Relaxed crystal structures

Pt5In2 (Cccm), relaxed in r2SCAN:
{"group": "Cccm", "cell": {"a": 6.843, "b": 12.268, "c": 5.692}, "sites": [["Pt", "4a", 0, 0, 0.25], ["Pt", "8h", 0, 0.2333, 0.25], ["Pt", "8l", 0.2196, 0.3776, 0], ["In", "8l", 0.1921, 0.602, 0]]}

Pt5Be4Cd (P4/mmm), relaxed in r2SCAN:
{"group": "P4/mmm", "cell": {"a": 2.815, "c": 15.714}, "sites": [["Pt", "1a", 0, 0, 0], ["Pt", "2g", 0, 0, 0.1809], ["Pt", "2g", 0, 0, 0.3626], ["Be", "2h", 0.5, 0.5, 0.0927], ["Be", "2h", 0.5, 0.5, 0.2791], ["Cd", "1d", 0.5, 0.5, 0.5]]}

Pt5Cd (P4/mmm), relaxed in r2SCAN:
{"group": "P4/mmm", "cell": {"a": 2.825, "c": 11.906}, "sites": [["Pt", "1a", 0, 0, 0], ["Pt", "2h", 0.5, 0.5, 0.1615], ["Pt", "2g", 0, 0, 0.3266], ["Cd", "1d", 0.5, 0.5, 0.5]]}

Pt5Be4Cd (P4/mmm), relaxed in LDA:
{"group": "P4/mmm", "cell": {"a": 2.783, "c": 15.487}, "sites": [["Pt", "1a", 0, 0, 0], ["Pt", "2g", 0, 0, 0.1814], ["Pt", "2g", 0, 0, 0.3634], ["Be", "2h", 0.5, 0.5, 0.0929], ["Be", "2h", 0.5, 0.5, 0.2796], ["Cd", "1d", 0.5, 0.5, 0.5]]}

Pt7CdGe2 (I4/mmm), relaxed in r2SCAN:
{"group": "I4/mmm", "cell": {"a": 4.033, "c": 20.11}, "sites": [["Pt", "2a", 0, 0, 0], ["Pt", "4d", 0, 0.5, 0.25], ["Pt", "8g", 0, 0.5, 0.1015], ["Cd", "2b", 0, 0, 0.5], ["Ge", "4e", 0, 0, 0.174]]}

Pt2InSn (P63/mmc), relaxed in r2SCAN:
{"group": "P6_3/mmc", "cell": {"a": 4.392, "c": 9.196}, "sites": [["In", "2c", "1/3", "2/3", 0.25], ["Pt", "4f", "1/3", "2/3", 0.5985], ["Sn", "2a", 0, 0, 0]]}
